Relaxed structures from a DFT study of interstitial H in amorphous Ga-Zn oxide (Ga:Zn = 1:2)

They can include metastable forms and reference structures, such as a clean host or a free molecule. Learned potentials proposed many of the starting structures, and made any amorphous part.

A periodic cell (Ga24HO84Zn48, charge +1), relaxed in r2SCAN:
157
Lattice="12.67 0 0 0 12.67 0 0 0 12.67" pbc="T T T"
Zn 3.455 10.687 0.063
O 6.691 11.664 0.101
Ga 0.604 9.191 0.17
O 8.686 9.988 0.157
O 6.685 7.952 0.429
O 11.848 10.32 0.585
Zn 5.807 0.585 0.717
O 4.04 12.349 0.843
Zn 7.145 6.138 0.904
Zn 6.881 9.99 1.05
O 11.951 0.951 1.089
Zn 8.845 3.81 1.064
Zn 10.243 9.302 1.069
Ga 10.097 0.684 1.181
Zn 1.037 5.992 1.275
Ga 10.296 6.259 1.302
O 1.173 7.967 1.435
Zn 4.333 5.678 1.497
O 8.947 2.032 1.654
O 2.994 10.088 1.892
Zn 12.128 11.777 1.921
O 8.736 5.582 2.067
O 2.633 5.351 2.179
O 11.926 5.781 2.163
O 6.173 1.121 2.505
O 5.894 6.158 2.51
Zn 4.382 11.272 2.541
O 10.219 12.044 2.489
O 10.376 7.98 2.56
O 5.939 9.965 2.718
Ga 2.22 8.786 2.821
Ga 7.734 1.843 3.072
Zn 5.649 8.017 3.167
O 0.69 11.451 3.264
Zn 12.13 7.494 3.391
Zn 7.379 5.256 3.487
Zn 12.031 4.467 3.631
O 3.707 8.035 3.68
Zn 4.897 1.619 3.838
Ga 2.746 4.535 3.776
O 7.194 3.393 3.886
O 3.863 12.508 3.936
Zn 1.988 12.608 3.898
Zn 9.203 8.083 4.024
O 3.653 3.011 4.108
O 0.805 8.737 4.051
Ga 9.916 11.996 4.316
O 8.607 0.902 4.375
O 1.059 3.972 4.42
Zn 6.872 10.233 4.395
O 10.502 3.765 4.462
O 7.325 8.189 4.475
Ga 0.122 10.389 4.662
O 10.982 10.351 4.758
O 12.052 6.27 4.999
O 8.546 10.903 5.016
Zn 10.193 2.085 5.201
O 2.943 5.639 5.304
O 8.149 5.633 5.306
O 1.287 0.958 5.354
Zn 2.222 2.552 5.425
Ga 3.645 7.398 5.382
O 10.871 0.364 5.554
Zn 10.096 5.266 5.552
O 5.631 1.172 5.777
Zn 7.509 3.742 5.772
Zn 0.988 5.418 5.809
O 5.354 6.767 5.764
O 5.679 10.676 5.833
Zn 4.454 12.129 5.756
O 9.816 8.059 5.89
Zn 7.603 0.865 6.05
Ga 7.149 7.085 6.022
O 1.089 10.915 6.145
Ga 9.597 9.891 6.181
Zn 11.601 7.473 6.466
Zn 4.655 5.137 6.603
O 8.792 2.549 6.677
O 2.719 8.09 6.757
O 5.968 3.778 6.937
Ga 1.499 12.617 6.86
O 3.192 2.858 7.074
Ga 4.89 2.16 7.156
Zn 11.209 12.474 7.334
O 3.31 12.552 7.255
O 10.679 5.757 7.37
Zn 1.687 9.563 7.351
O 8.026 9.576 7.448
Ga 6.631 10.81 7.367
O 10.562 10.636 7.595
O 7.627 12.38 7.569
O 0.023 8.409 7.721
O 0.962 5.167 7.758
O 7.443 6.754 7.824
Zn 2.212 6.848 8.107
O 0.269 0.192 8.208
O 3.735 5.606 8.196
Ga 9.666 2.632 8.316
Zn 9.294 6.602 8.342
O 11.451 3.109 8.367
Ga 11.925 4.868 8.435
Zn 2.576 3.984 8.455
Ga 11.512 9.459 8.634
O 10.086 0.852 8.778
O 5.648 1.938 8.822
Zn 6.715 3.599 8.808
O 5.517 10.718 8.801
Zn 3.797 11.655 8.902
O 2.309 10.316 9.071
Ga 8.522 12.614 9.144
O 10.12 8.298 9.208
Ga 8.638 9.454 9.174
Zn 12.192 1.493 9.482
O 8.54 3.47 9.473
Ga 6.854 6.668 9.615
O 5.969 4.936 10
O 5.178 7.353 10.044
O 11.79 5.677 10.101
Ga 4.098 5.754 10.056
O 2.442 7.113 10.06
Zn 5.563 9.404 10.112
O 8.944 11.028 10.085
O 7.391 8.622 10.232
O 12.016 10.197 10.197
Zn 1.033 11.29 10.158
O 3.036 4.192 10.306
O 8.628 6.285 10.255
Ga 5.669 0.971 10.381
O 4.096 0.012 10.512
O 7.428 0.411 10.547
Zn 2.731 8.985 10.489
Zn 0.852 6.457 10.839
Zn 10.572 7.074 10.82
H 12.35 8.868 10.858
O 0.046 0.017 11.034
O 12.495 2.675 11.047
Zn 8.686 4.541 11.086
O 12.516 8.072 11.482
Zn 11.224 11.431 11.511
O 4.349 9.331 11.628
Zn 1.96 3.634 11.726
Zn 11.775 4.311 11.671
Zn 5.663 3.947 11.774
O 1.762 10.168 11.819
Ga 8.22 11.67 11.799
O 5.33 2.023 11.944
Zn 8.253 8.259 11.947
Zn 3.453 0.919 12.113
Zn 5.053 7.588 12.088
O 9.8 12.555 12.222
Ga 0.287 1.353 12.284
O 0.842 5.136 12.262
O 4.561 5.687 12.28
O 1.984 1.965 12.636
O 7.366 4.466 12.582
O 10.181 4.724 12.587
O 9.979 7.519 12.615

A periodic cell (Ga24HO84Zn48, charge +1), relaxed in HSE06:
157
Lattice="12.67 0 0 0 12.67 0 0 0 12.67" pbc="T T T"
Zn 3.461 10.662 0.069
O 6.711 11.67 0.113
Ga 0.604 9.184 0.174
O 8.693 9.992 0.163
O 6.691 7.944 0.424
O 11.857 10.313 0.596
Zn 5.812 0.585 0.719
O 4.05 12.335 0.834
Zn 7.143 6.129 0.909
Zn 8.853 3.807 1.048
O 11.954 0.955 1.08
Zn 10.249 9.292 1.067
Zn 6.892 9.996 1.057
Ga 10.103 0.691 1.187
Zn 1.038 5.987 1.277
Ga 10.293 6.255 1.296
O 1.184 7.963 1.429
Zn 4.336 5.656 1.507
O 8.956 2.035 1.663
O 3.003 10.073 1.896
Zn 12.132 11.785 1.925
O 8.74 5.575 2.058
O 2.633 5.33 2.179
O 11.921 5.781 2.158
O 6.174 1.146 2.499
O 5.897 6.155 2.512
Zn 4.377 11.269 2.542
O 10.23 12.061 2.497
O 10.364 7.977 2.563
O 5.947 9.963 2.722
Ga 2.219 8.779 2.819
Ga 7.737 1.844 3.074
Zn 5.644 8.015 3.172
O 0.699 11.455 3.261
Zn 12.118 7.494 3.392
Zn 7.392 5.251 3.482
Zn 12.026 4.459 3.623
O 3.698 8.027 3.682
Zn 4.891 1.612 3.836
Ga 2.732 4.521 3.773
O 7.207 3.393 3.886
O 3.859 12.505 3.935
Zn 1.981 12.631 3.895
Zn 9.203 8.107 4.039
O 0.798 8.746 4.033
O 3.636 3.001 4.096
Ga 9.922 11.995 4.317
O 8.595 0.894 4.376
O 1.052 3.969 4.42
Zn 6.869 10.227 4.408
O 10.508 3.768 4.471
O 7.318 8.186 4.483
Ga 0.132 10.397 4.656
O 10.997 10.364 4.769
O 12.051 6.277 5.001
O 8.564 10.882 4.997
Zn 10.172 2.087 5.199
O 2.937 5.63 5.292
O 8.149 5.637 5.308
O 1.29 0.961 5.36
Zn 2.222 2.555 5.435
Ga 3.634 7.387 5.378
O 10.861 0.369 5.55
Zn 10.102 5.272 5.551
O 5.625 1.179 5.782
Zn 7.507 3.747 5.77
Zn 0.982 5.413 5.804
O 5.341 6.765 5.766
O 5.688 10.692 5.841
Zn 4.45 12.134 5.756
O 9.825 8.078 5.896
Ga 7.133 7.076 6.013
Zn 7.596 0.865 6.056
O 1.096 10.916 6.139
Ga 9.606 9.903 6.19
Zn 11.604 7.481 6.47
Zn 4.647 5.131 6.598
O 8.786 2.552 6.68
O 2.699 8.075 6.743
O 5.967 3.78 6.936
Ga 1.496 12.615 6.859
O 3.198 2.857 7.08
Ga 4.894 2.167 7.159
Zn 1.685 9.562 7.349
O 3.3 12.544 7.253
Zn 11.203 12.484 7.331
O 10.68 5.765 7.371
Ga 6.631 10.813 7.376
O 8.034 9.596 7.457
O 10.564 10.643 7.603
O 7.622 12.382 7.577
O 0.011 8.43 7.724
O 0.954 5.164 7.755
O 7.437 6.776 7.814
Zn 2.221 6.842 8.11
O 0.262 0.214 8.19
O 3.736 5.6 8.194
Ga 9.659 2.631 8.317
Zn 9.29 6.633 8.321
O 11.436 3.121 8.372
Ga 11.918 4.873 8.433
Zn 2.571 3.987 8.456
Ga 11.506 9.47 8.643
O 10.071 0.856 8.778
O 5.648 1.937 8.82
Zn 6.712 3.595 8.809
O 5.51 10.704 8.794
Zn 3.795 11.653 8.901
O 2.307 10.313 9.074
Ga 8.514 12.616 9.149
O 10.115 8.309 9.211
Ga 8.636 9.462 9.178
Zn 12.191 1.497 9.479
O 8.535 3.458 9.472
Ga 6.859 6.666 9.603
O 5.973 4.938 9.995
Ga 4.107 5.747 10.046
O 5.185 7.341 10.039
O 11.792 5.677 10.098
O 2.443 7.107 10.059
Zn 5.572 9.394 10.107
O 8.929 11.033 10.089
O 8.63 6.281 10.231
O 7.398 8.615 10.229
O 12.008 10.192 10.21
Zn 1.032 11.265 10.186
O 3.044 4.195 10.307
Ga 5.665 0.977 10.38
O 4.094 0.027 10.501
O 7.421 0.408 10.547
Zn 2.734 8.979 10.488
Zn 0.849 6.462 10.842
Zn 10.557 7.061 10.812
H 12.341 8.862 10.871
O 0.055 0.015 11.039
O 12.491 2.668 11.048
Zn 8.68 4.544 11.076
O 12.517 8.073 11.488
Zn 11.236 11.439 11.529
O 4.352 9.319 11.617
Zn 1.971 3.641 11.732
Zn 11.785 4.312 11.665
Zn 5.665 3.951 11.776
O 1.763 10.154 11.827
Ga 8.227 11.677 11.803
O 5.332 2.022 11.942
Zn 8.251 8.274 11.953
Zn 3.464 0.918 12.121
Zn 5.067 7.58 12.077
O 9.8 12.558 12.234
Ga 0.292 1.355 12.279
O 0.847 5.136 12.26
O 4.573 5.68 12.294
O 1.985 1.964 12.625
O 7.372 4.462 12.574
O 10.187 4.724 12.578
O 9.976 7.512 12.611

A periodic cell (Ga24HO84Zn48, net moment 1 μB), relaxed in r2SCAN:
157
Lattice="12.67 0 0 0 12.67 0 0 0 12.67" pbc="T T T"
O 4.824 5.724 0.016
O 6.663 11.697 0.093
O 8.66 10.007 0.172
O 6.612 7.981 0.505
O 11.951 10.356 0.53
Zn 5.757 0.583 0.757
O 3.989 12.358 0.818
Zn 6.906 6.031 0.851
Zn 10.286 9.396 1.03
Zn 6.837 10.023 1.034
O 11.968 1.009 1.115
Zn 8.873 3.82 1.063
Ga 10.134 0.694 1.223
O 1.194 7.969 1.187
Zn 0.973 5.992 1.272
Ga 10.27 6.301 1.27
O 8.955 2.033 1.687
O 3.088 10.013 1.674
Zn 4.187 5.812 1.886
Zn 12.278 11.81 1.908
O 8.71 5.608 2.019
O 2.48 5.095 2.158
O 11.876 5.914 2.191
O 6.137 1.117 2.536
O 10.319 8.127 2.549
Zn 4.199 11.289 2.539
O 10.317 12.034 2.503
O 5.933 6.173 2.631
Ga 2.217 8.748 2.554
O 5.913 10.042 2.73
Zn 5.772 8.093 2.924
Ga 7.713 1.829 3.077
O 3.694 7.732 3.232
Zn 12.089 7.756 3.354
O 0.782 11.939 3.363
Zn 7.438 5.257 3.467
O 3.079 2.36 3.61
Ga 2.618 4.1 3.694
Zn 4.776 1.479 3.839
O 0.842 9.034 3.767
Zn 1.987 0.691 3.914
O 7.194 3.389 3.877
Zn 11.985 4.826 3.862
Zn 9.119 8.2 3.981
O 3.746 12.386 4.012
Ga 10.007 11.995 4.329
O 8.589 0.883 4.383
Zn 6.866 10.249 4.412
O 7.251 8.198 4.467
O 10.523 3.849 4.574
Ga 0.326 10.654 4.605
O 1.047 4.259 4.674
O 3.731 5.157 4.804
O 11.177 10.476 4.84
O 12.202 6.551 4.923
Ga 3.744 7.016 4.923
O 8.643 10.805 4.912
Zn 10.129 2.131 5.213
O 7.915 5.611 5.357
O 10.83 0.429 5.614
O 1.213 1.156 5.668
Zn 9.74 5.088 5.741
Zn 4.421 12.062 5.75
O 5.544 1.195 5.772
Zn 7.226 3.704 5.777
O 9.732 8.102 5.835
Zn 1.149 5.938 5.905
O 5.711 10.689 5.88
Zn 7.53 0.933 6.034
Ga 7.051 7.158 6.05
Zn 1.368 2.962 6.135
O 5.174 7.247 6.119
O 2.361 7.457 6.061
Ga 9.659 9.915 6.194
O 1.335 10.867 6.177
Zn 11.458 7.477 6.421
Zn 4.315 4.737 6.598
O 8.704 2.626 6.65
Ga 1.574 12.584 6.937
Zn 1.663 9.095 7.01
O 3.147 3.022 7.095
O 5.841 3.689 7.05
O 3.441 0.065 7.345
Ga 4.645 1.925 7.256
O 10.642 5.742 7.325
O 0.841 4.622 7.441
Ga 6.663 10.856 7.403
Zn 11.215 12.461 7.359
O 8.035 9.62 7.489
O 12.598 8.425 7.623
O 10.558 10.642 7.631
O 7.626 12.443 7.553
O 7.528 6.797 7.799
Zn 4.074 7.648 7.75
O 3.6 5.742 8.105
O 0.293 0.142 8.286
Ga 9.525 2.611 8.323
O 11.31 3.046 8.326
Ga 11.896 4.768 8.339
Zn 9.358 6.595 8.445
O 3.022 9.156 8.444
Zn 2.404 4.158 8.542
Ga 11.571 9.479 8.69
O 10.039 0.842 8.791
O 5.504 1.871 8.893
Zn 6.544 3.57 8.883
O 5.583 10.83 8.874
Zn 3.813 11.586 8.944
H 2.191 11.105 9.026
O 10.155 8.321 9.234
Ga 8.656 9.438 9.21
Ga 8.485 12.6 9.162
Zn 12.044 1.473 9.512
O 8.396 3.428 9.491
O 5.173 7.466 9.512
Ga 6.877 6.702 9.56
Ga 4.082 5.796 9.935
O 11.902 5.639 9.968
O 5.879 5.032 10.07
Zn 5.624 9.394 10.093
O 12.024 10.449 10.106
O 8.889 11.028 10.106
Zn 1.014 11.462 10.085
O 8.597 6.261 10.245
O 3.146 4.147 10.299
O 7.413 8.588 10.285
Ga 5.641 0.912 10.445
Zn 2.783 8.827 10.351
O 7.42 0.432 10.572
O 4.081 12.571 10.609
O 2.8 6.933 10.719
Zn 0.98 6.417 10.839
Zn 10.846 7.243 10.837
O 12.26 2.658 11.035
O 0.078 0.09 11.11
Zn 8.676 4.541 11.086
O 12.593 7.947 11.286
O 1.834 10.152 11.519
Zn 11.249 11.499 11.523
Zn 11.753 4.381 11.595
O 4.413 9.29 11.57
Zn 2.111 3.765 11.819
Zn 5.601 3.962 11.849
Ga 8.224 11.677 11.829
O 5.262 2.014 11.965
Zn 8.228 8.207 12.036
Zn 3.398 0.956 12.136
Zn 4.832 7.578 12.23
Ga 0.242 1.482 12.296
O 0.808 5.069 12.274
O 9.799 12.566 12.262
Ga 0.558 9.143 12.489
O 1.961 2.052 12.593
O 7.371 4.371 12.567
O 10.174 4.765 12.569
O 10.011 7.577 12.588
Zn 3.49 10.722 12.552

A periodic cell (Ga24HO84Zn48, net moment 1 μB), relaxed in HSE06:
157
Lattice="12.67 0 0 0 12.67 0 0 0 12.67" pbc="T T T"
O 1.979 2.046 0.071
O 8.71 9.964 0.069
O 6.738 11.672 0.105
O 6.684 7.965 0.392
O 11.941 10.369 0.529
Zn 5.839 0.536 0.79
Zn 6.979 6.086 0.884
O 4.065 12.341 0.876
Zn 10.291 9.353 0.993
Zn 6.898 9.959 0.979
O 11.925 1.032 1.104
Zn 8.874 3.839 1.091
Ga 10.095 0.714 1.2
Zn 0.996 6.005 1.306
Ga 10.3 6.292 1.271
O 1.165 7.999 1.273
O 8.918 2.04 1.685
O 3.096 10.011 1.712
Zn 4.221 5.778 1.842
Zn 12.211 11.83 1.896
O 8.733 5.641 2.04
O 2.508 5.144 2.199
O 11.89 5.916 2.199
O 10.326 8.115 2.545
O 10.259 12.084 2.506
O 6.151 1.061 2.588
O 5.939 6.212 2.608
Ga 2.217 8.779 2.617
Zn 4.259 11.26 2.56
O 5.978 10.019 2.693
Zn 5.729 8.107 2.994
Ga 7.688 1.864 3.083
Zn 12.111 7.747 3.344
O 3.696 7.791 3.311
O 0.712 11.941 3.347
Zn 7.438 5.282 3.485
O 3.051 2.36 3.576
Ga 2.621 4.102 3.688
Zn 4.72 1.444 3.806
O 7.136 3.417 3.846
O 0.837 9.048 3.829
Zn 1.947 0.68 3.877
Zn 11.968 4.843 3.885
Zn 9.132 8.065 3.982
O 3.687 12.361 3.997
Ga 10.01 12.056 4.33
O 8.549 0.968 4.434
Zn 6.899 10.223 4.395
O 10.51 3.863 4.519
O 7.264 8.205 4.482
Ga 0.265 10.677 4.595
O 1.062 4.265 4.68
O 3.766 5.133 4.79
O 11.107 10.508 4.814
O 12.213 6.57 4.936
Ga 3.749 6.98 4.94
O 8.564 11.016 5.027
Zn 10.114 2.164 5.227
O 7.909 5.616 5.355
O 10.829 0.467 5.602
O 1.194 1.141 5.631
O 5.479 1.149 5.74
Zn 7.345 0.432 5.815
Zn 7.244 3.62 5.751
O 9.698 8.168 5.835
O 5.711 10.784 5.8
Zn 4.299 12.055 5.754
Zn 9.676 4.879 5.901
Zn 1.119 5.907 5.923
Zn 1.392 2.938 6.093
Ga 7.064 7.134 6.057
O 5.189 7.245 6.111
O 2.373 7.394 6.093
Ga 9.62 9.973 6.159
O 1.279 10.871 6.165
Zn 11.383 7.442 6.419
Zn 4.328 4.659 6.566
O 8.934 3.06 6.667
Zn 1.582 9.049 6.861
Ga 1.499 12.594 6.932
O 5.863 3.616 7.029
O 3.157 2.987 7.066
Ga 4.689 1.934 7.244
O 3.36 0.075 7.35
O 10.632 5.751 7.387
Ga 6.49 10.783 7.43
Zn 11.13 12.534 7.393
O 0.823 4.609 7.467
O 7.94 9.647 7.475
O 12.548 8.453 7.578
O 10.489 10.673 7.62
O 7.351 12.431 7.609
Zn 4.065 7.474 7.747
O 7.531 6.785 7.813
O 3.655 5.622 8.113
O 0.229 0.221 8.245
H 3.705 9.729 8.276
Ga 9.537 2.702 8.377
Ga 11.907 4.804 8.393
O 2.993 9.058 8.361
O 11.321 3.088 8.546
Zn 2.407 4.096 8.527
Zn 9.347 6.619 8.515
Ga 11.557 9.536 8.644
O 9.87 0.89 8.659
O 5.169 10.616 8.689
O 5.445 1.911 8.933
Zn 6.526 3.592 8.888
Zn 3.662 11.925 9.086
Ga 8.369 12.651 9.116
O 10.149 8.371 9.244
Ga 8.649 9.49 9.156
Zn 12.243 1.558 9.542
O 8.368 3.472 9.535
Ga 6.833 6.717 9.546
O 5.141 7.454 9.529
Ga 4.051 5.738 9.969
O 11.895 5.689 10.01
O 12.054 10.498 10.046
O 8.835 11.086 10.039
O 5.857 5.029 10.083
Zn 5.606 9.411 10.098
Zn 1.086 11.448 10.109
O 7.385 8.66 10.21
O 3.072 4.126 10.309
O 8.518 6.34 10.316
Zn 2.767 8.843 10.429
Ga 5.654 1.04 10.529
O 7.391 0.461 10.582
O 2.779 6.942 10.618
O 4.143 12.667 10.738
Zn 10.953 7.342 10.837
Zn 0.992 6.423 10.881
O 0.085 0.146 11.095
O 12.565 2.761 11.069
Zn 8.655 4.594 11.116
O 0.012 8.017 11.296
Zn 11.295 11.525 11.498
Zn 11.768 4.398 11.621
O 4.412 9.3 11.579
O 1.847 10.175 11.584
Zn 1.96 3.685 11.763
Ga 8.259 11.659 11.797
Zn 5.611 4.018 11.914
Zn 8.29 8.154 11.902
O 5.314 2.077 12.07
Zn 4.902 7.586 12.194
O 9.81 12.569 12.243
Zn 3.465 1.024 12.304
Ga 0.293 1.467 12.345
O 0.809 5.112 12.313
O 7.38 4.419 12.611
O 10.178 4.737 12.578
O 4.782 5.742 12.648
O 10.07 7.55 12.575
Ga 0.591 9.172 12.557
Zn 3.505 10.737 12.594

A periodic cell (Ga24HO84Zn48, charge -1), relaxed in r2SCAN:
157
Lattice="12.67 0 0 0 12.67 0 0 0 12.67" pbc="T T T"
O 4.836 5.703 0.021
O 8.663 9.999 0.149
O 6.682 11.701 0.109
O 6.614 7.97 0.46
O 11.953 10.34 0.551
Zn 5.747 0.579 0.75
Zn 6.907 6.039 0.84
O 3.988 12.337 0.833
Zn 10.277 9.391 1.022
Zn 6.818 9.996 0.998
O 11.967 1.008 1.122
Zn 8.88 3.817 1.059
Ga 10.135 0.691 1.215
Ga 10.274 6.29 1.249
Zn 0.976 5.969 1.278
O 1.16 7.946 1.277
O 8.958 2.031 1.685
O 3.091 9.989 1.708
Zn 4.199 5.81 1.886
Zn 12.274 11.799 1.913
O 8.72 5.606 2.011
O 2.493 5.091 2.162
O 11.869 5.896 2.177
O 6.125 1.132 2.528
O 10.32 8.132 2.549
Zn 4.209 11.279 2.544
O 10.305 12.026 2.49
O 5.945 6.183 2.627
Ga 2.22 8.74 2.608
O 5.923 10.03 2.718
Zn 5.76 8.093 2.947
Ga 7.701 1.833 3.068
O 3.703 7.72 3.259
Zn 12.1 7.761 3.331
O 0.776 11.931 3.367
Zn 7.454 5.27 3.462
O 3.081 2.352 3.582
Ga 2.624 4.09 3.693
Zn 4.772 1.47 3.847
Zn 11.978 4.818 3.842
O 0.841 9.037 3.81
Zn 1.992 0.681 3.903
O 7.207 3.403 3.867
Zn 9.123 8.217 3.984
O 3.748 12.376 4.013
Ga 9.996 11.999 4.313
O 8.559 0.879 4.377
Zn 6.861 10.254 4.405
O 7.25 8.201 4.475
O 10.51 3.86 4.568
Ga 0.328 10.665 4.635
O 1.042 4.257 4.659
O 3.745 5.134 4.802
O 12.168 6.546 4.904
Ga 3.738 6.992 4.947
O 11.175 10.487 4.85
O 8.645 10.794 4.887
Zn 10.098 2.142 5.196
O 7.931 5.623 5.353
O 10.825 0.448 5.564
O 1.242 1.16 5.646
Zn 9.767 5.128 5.731
O 5.529 1.201 5.769
Zn 7.232 3.716 5.769
O 9.738 8.117 5.837
Zn 4.399 12.054 5.759
Zn 1.126 5.937 5.88
O 5.706 10.694 5.87
Zn 7.504 0.947 6.034
O 2.33 7.439 6.036
Zn 1.355 2.96 6.132
O 5.176 7.226 6.13
Ga 7.049 7.155 6.053
Ga 9.657 9.931 6.191
O 1.344 10.889 6.199
Zn 11.48 7.512 6.405
O 8.695 2.626 6.644
Zn 4.322 4.713 6.602
O 5.858 3.692 7.043
Zn 1.71 9.109 7.048
Ga 1.554 12.614 6.966
O 3.14 3.028 7.091
O 3.446 0.115 7.342
Ga 4.595 1.873 7.268
O 10.653 5.779 7.321
Zn 11.182 12.51 7.327
O 0.833 4.625 7.425
Ga 6.644 10.857 7.404
O 8.03 9.63 7.476
O 7.612 12.442 7.544
O 12.604 8.468 7.604
O 10.541 10.675 7.631
O 7.527 6.798 7.803
Zn 4.086 7.622 7.779
O 3.621 5.72 8.118
O 0.209 0.276 8.196
Ga 9.514 2.625 8.32
O 11.285 3.084 8.332
Ga 11.894 4.792 8.334
Zn 9.362 6.627 8.437
O 3.077 9.109 8.429
Zn 2.393 4.166 8.533
Ga 11.577 9.52 8.671
O 10.011 0.861 8.778
O 5.496 1.864 8.886
Zn 6.531 3.558 8.871
O 5.563 10.834 8.865
H 2.119 11.266 8.992
Zn 3.766 11.592 8.966
O 10.167 8.34 9.225
Ga 8.664 9.456 9.195
Ga 8.468 12.615 9.154
Zn 12.077 1.489 9.491
O 8.383 3.434 9.489
Ga 6.889 6.685 9.571
O 5.194 7.433 9.588
O 11.926 5.651 9.967
Ga 4.088 5.77 9.951
O 5.885 5.001 10.079
Zn 5.628 9.4 10.079
O 12.033 10.428 10.123
O 8.885 11.044 10.094
O 8.611 6.265 10.244
Zn 1.075 11.364 10.184
O 3.125 4.135 10.293
O 7.427 8.599 10.26
Zn 2.804 8.837 10.326
Ga 5.636 0.92 10.453
O 7.417 0.442 10.575
O 4.101 12.579 10.623
O 2.835 6.927 10.762
Zn 10.867 7.262 10.828
Zn 1.014 6.413 10.866
O 12.251 2.635 11.035
O 0.122 0.054 11.138
Zn 8.684 4.539 11.079
O 12.6 7.905 11.358
Zn 11.27 11.501 11.524
Zn 11.767 4.374 11.578
O 4.441 9.299 11.571
O 1.847 10.071 11.595
Zn 2.122 3.74 11.828
Ga 8.229 11.676 11.825
Zn 5.615 3.949 11.863
O 5.269 2.02 11.98
Zn 8.234 8.202 12.007
Zn 3.388 0.925 12.136
Zn 4.823 7.549 12.166
Ga 0.248 1.461 12.294
O 0.818 5.044 12.283
O 9.808 12.562 12.255
Ga 0.567 9.108 12.55
O 1.963 2.037 12.612
O 7.386 4.376 12.566
O 10.184 4.752 12.556
O 10.009 7.57 12.58
Zn 3.495 10.691 12.578

A periodic cell (Ga24HO84Zn48, charge -1), relaxed in HSE06:
157
Lattice="12.67 0 0 0 12.67 0 0 0 12.67" pbc="T T T"
O 4.84 5.689 0.015
O 8.681 9.982 0.128
O 6.712 11.689 0.119
O 6.636 7.95 0.412
O 11.959 10.332 0.558
Zn 5.772 0.566 0.746
Zn 6.914 6.038 0.843
O 4.015 12.322 0.825
Zn 8.881 3.81 1.049
Zn 10.284 9.369 1.016
Zn 6.837 9.968 0.982
O 11.963 1.01 1.111
Ga 10.134 0.693 1.216
Ga 10.276 6.27 1.238
Zn 0.979 5.969 1.288
O 1.174 7.947 1.286
O 8.963 2.029 1.693
O 3.077 9.997 1.729
Zn 4.215 5.779 1.868
Zn 12.269 11.808 1.918
O 8.724 5.6 2.004
O 2.502 5.102 2.175
O 11.864 5.892 2.176
O 6.128 1.154 2.517
Zn 4.224 11.276 2.539
O 10.312 12.043 2.497
O 5.945 6.188 2.623
O 10.313 8.138 2.558
Ga 2.219 8.742 2.623
O 5.941 10.019 2.705
Zn 5.739 8.092 2.986
Ga 7.702 1.835 3.071
O 3.701 7.746 3.295
Zn 12.086 7.755 3.342
O 0.779 11.921 3.365
Zn 7.458 5.269 3.457
O 3.08 2.361 3.571
Ga 2.624 4.093 3.694
Zn 4.769 1.473 3.833
Zn 11.977 4.808 3.84
O 0.833 9.033 3.813
Zn 1.995 0.676 3.898
O 7.217 3.405 3.866
Zn 9.123 8.26 3.998
O 3.755 12.381 4.003
Ga 10.005 12.001 4.314
O 8.544 0.874 4.38
Zn 6.862 10.256 4.403
O 7.243 8.201 4.486
O 10.51 3.867 4.579
Ga 0.335 10.664 4.635
O 1.042 4.252 4.654
O 3.734 5.138 4.806
O 12.152 6.535 4.914
O 11.186 10.505 4.863
O 8.664 10.772 4.858
Ga 3.722 6.99 4.962
Zn 10.07 2.147 5.191
O 7.931 5.63 5.351
O 10.811 0.458 5.561
O 1.247 1.152 5.64
Zn 9.778 5.154 5.727
O 5.521 1.21 5.767
Zn 7.239 3.729 5.768
O 9.747 8.137 5.842
Zn 4.4 12.066 5.751
Zn 1.111 5.923 5.885
O 5.72 10.719 5.863
Zn 7.494 0.947 6.042
Ga 7.033 7.149 6.048
O 2.315 7.425 6.044
Zn 1.358 2.952 6.119
O 5.165 7.224 6.133
Ga 9.661 9.945 6.196
O 1.348 10.888 6.197
Zn 11.476 7.516 6.413
O 8.685 2.626 6.649
Zn 4.317 4.707 6.601
O 5.856 3.693 7.032
Ga 1.552 12.611 6.961
O 3.137 3.024 7.086
Zn 1.703 9.105 7.058
O 3.441 0.121 7.333
Ga 4.59 1.874 7.263
O 10.642 5.787 7.339
Zn 11.177 12.525 7.323
O 0.814 4.62 7.432
Ga 6.642 10.863 7.404
O 8.038 9.652 7.473
O 12.591 8.482 7.608
O 10.54 10.686 7.631
O 7.606 12.445 7.552
O 7.516 6.812 7.797
Zn 4.073 7.608 7.792
O 3.622 5.709 8.122
O 0.208 0.296 8.178
Ga 9.504 2.629 8.322
Ga 11.883 4.799 8.342
O 11.266 3.099 8.357
Zn 9.347 6.647 8.446
O 3.061 9.088 8.44
Zn 2.387 4.157 8.521
Ga 11.569 9.534 8.67
O 9.998 0.87 8.777
O 5.546 10.822 8.845
O 5.488 1.866 8.878
Zn 6.523 3.558 8.86
H 2.111 11.268 8.98
Zn 3.768 11.623 8.966
O 10.164 8.351 9.232
Ga 8.663 9.469 9.188
Ga 8.464 12.62 9.158
Zn 12.078 1.493 9.493
O 8.373 3.436 9.484
Ga 6.874 6.682 9.558
O 5.189 7.422 9.613
Ga 4.077 5.747 9.953
O 11.927 5.654 9.973
O 5.871 4.993 10.071
Zn 5.629 9.404 10.074
O 12.03 10.422 10.126
O 8.881 11.051 10.089
O 8.578 6.272 10.244
O 7.425 8.61 10.235
Zn 1.075 11.351 10.203
O 3.093 4.132 10.289
Zn 2.809 8.823 10.338
Ga 5.636 0.932 10.447
O 7.409 0.435 10.573
O 4.102 12.603 10.614
O 2.846 6.914 10.768
Zn 10.906 7.285 10.827
Zn 1.025 6.406 10.889
O 12.295 2.642 11.035
O 0.113 0.057 11.13
Zn 8.67 4.546 11.072
O 12.631 7.913 11.367
Zn 11.282 11.495 11.538
Zn 11.773 4.37 11.577
O 4.444 9.296 11.567
O 1.851 10.071 11.606
Zn 2.094 3.717 11.82
Ga 8.242 11.666 11.824
Zn 5.624 3.948 11.868
O 5.281 2.016 11.979
Zn 8.254 8.19 11.97
Zn 4.852 7.535 12.128
Zn 3.413 0.928 12.155
Ga 0.255 1.451 12.292
O 0.817 5.041 12.296
O 9.809 12.558 12.264
O 10.186 4.739 12.55
O 1.965 2.019 12.616
O 7.391 4.372 12.566
O 10.026 7.552 12.575
Ga 0.582 9.11 12.567
Zn 3.501 10.668 12.594
